Relaxed surfaces of SrBaTe2O6 (P21)

Miller indices refer to the conventional cell with roughly a = 6.9 Å, b = 7.4 Å, c = 8.9 Å, beta = 127.0°. A slab's termination, or an adsorbate's site, needn't be the most stable one. Unless it was free, the lattice is the bulk crystal's, which may come from another functional.

A (001) slab (4 Ba, 24 O, 4 Sr and 8 Te atoms), relaxed in r2SCAN+rVV10 with the first 18 atoms held:
40
Lattice="6.8918 0 0 0 7.3447 0 0 0 28.8652" pbc="T T F"
Ba 2.928 6.346 11.693
Te 6.203 4.902 11.943
O 3.235 3.843 12.389
O 2.018 1.343 12.66
O 0.505 6.009 12.878
O 6.405 3.448 13.083
Te 3.304 2.389 13.539
Sr 6.546 0.965 13.608
O 4.6 6.687 13.896
O 2.292 3.014 14.969
Sr 0.346 4.637 15.257
Te 3.588 6.061 15.326
O 0.487 7.12 15.782
O 6.387 2.337 15.987
O 4.874 5.015 16.205
O 3.657 0.171 16.476
Te 0.689 1.23 16.922
Ba 3.964 2.674 17.172
O 1.076 5.369 7.531
Te 2.59 6.311 8.008
Sr 5.882 4.812 8.505
O 5.019 2.547 9.047
O 3.378 5.007 9.117
O 5.334 7.057 9.084
O 1.994 0.142 9.337
Te 5.952 1.21 9.956
Ba 2.518 2.695 10.063
O 0.406 4.383 10.51
O 4.872 1.066 11.485
O 2.02 4.739 17.38
O 6.486 0.71 18.355
Ba 4.374 6.367 18.802
Te 0.94 4.883 18.909
O 4.897 3.815 19.529
O 3.514 1.334 19.748
O 1.558 3.385 19.781
O 1.873 6.22 19.818
Sr 1.01 1.139 20.36
Te 4.302 2.639 20.857
O 5.816 1.697 21.334

A (001) slab (4 Ba, 24 O, 4 Sr and 8 Te atoms), relaxed in r2SCAN+rVV10:
40
Lattice="6.8918 0 0 0 7.3447 0 0 0 29.0533" pbc="T T F"
O 4.634 5.183 7.828
Te 6.329 4.672 8.367
Ba 2.629 6.548 8.425
O 1.574 1.551 9.021
O 6.871 6.214 9.313
O 1.976 4.367 9.484
Te 2.787 2.726 9.83
O 5.943 3.558 9.819
Sr 6.379 1.094 10.373
O 4.116 7.323 10.544
O 2.12 2.671 11.569
Sr 0.271 4.711 11.757
Te 3.406 6.319 11.976
O 0.451 7.233 12.394
O 6.327 2.435 12.64
O 4.82 5.253 12.59
O 3.496 0.248 13.313
Te 0.683 1.349 13.546
Ba 3.898 2.816 13.615
O 1.876 4.538 13.993
O 6.575 0.866 15.06
Ba 4.554 6.489 15.439
Te 0.877 5.021 15.507
O 4.956 3.921 15.74
O 2.125 6.107 16.413
O 3.631 1.581 16.463
O 1.109 3.561 16.659
Te 5.046 2.646 17.078
Sr 1.289 1.039 17.296
O 6.332 6.344 17.485
O 4.336 3.65 18.51
Sr 2.073 4.766 18.681
Te 5.665 6.398 19.223
O 2.509 7.231 19.234
O 6.476 0.695 19.569
O 1.581 2.542 19.74
O 6.878 5.223 20.032
Ba 5.823 2.875 20.629
Te 2.123 0.999 20.686
O 3.818 1.51 21.225

A (001) slab (6 Ba, 36 O, 6 Sr and 12 Te atoms), relaxed in r2SCAN+rVV10 with the first 26 atoms held:
60
Lattice="6.8918 0 0 0 7.3447 0 0 0 35.9344" pbc="T T F"
Te 3.304 2.389 13.539
Sr 6.546 0.965 13.608
O 4.6 6.687 13.896
O 2.292 3.014 14.969
Sr 0.346 4.637 15.257
Te 3.588 6.061 15.326
O 0.487 7.12 15.782
O 6.387 2.337 15.987
O 4.874 5.015 16.205
O 3.657 0.171 16.476
Te 0.689 1.23 16.922
Ba 3.964 2.674 17.172
O 1.922 4.464 17.525
O 6.53 0.792 18.41
Ba 4.488 6.346 18.762
Te 0.871 4.902 19.012
O 4.795 3.843 19.458
O 3.578 1.343 19.73
O 2.065 6.009 19.947
O 1.073 3.448 20.152
Te 4.864 2.389 20.608
Sr 1.214 0.965 20.678
O 6.16 6.687 20.965
O 3.852 3.014 22.039
Sr 1.906 4.637 22.326
Te 5.148 6.061 22.395
O 0.882 5.367 7.507
Te 2.444 6.239 7.948
Sr 5.752 4.696 8.548
O 4.926 2.389 8.957
O 3.226 4.899 9.018
O 1.905 0.07 9.299
O 5.179 6.895 9.302
Te 5.882 1.131 9.953
Ba 2.451 2.619 10.077
O 0.271 4.147 10.544
O 4.856 1.154 11.522
Ba 2.941 6.355 11.599
Te 6.169 4.817 11.995
O 3.208 3.836 12.357
O 2.016 1.334 12.648
O 0.515 5.989 12.782
O 6.339 3.461 13.239
O 2.112 7.133 22.695
O 1.045 2.316 23.152
O 6.436 5.006 23.286
O 5.243 0.163 23.577
Te 2.283 1.144 23.939
Ba 5.511 2.682 24.335
O 3.596 4.826 24.412
O 1.289 0.474 25.39
Ba 6.001 6.291 25.858
Te 2.57 4.804 25.982
O 3.273 3.223 26.632
O 6.547 3.743 26.636
O 5.225 1.226 26.916
O 3.526 6.061 26.977
Sr 2.7 1.024 27.387
Te 6.008 2.566 27.986
O 0.678 1.694 28.427
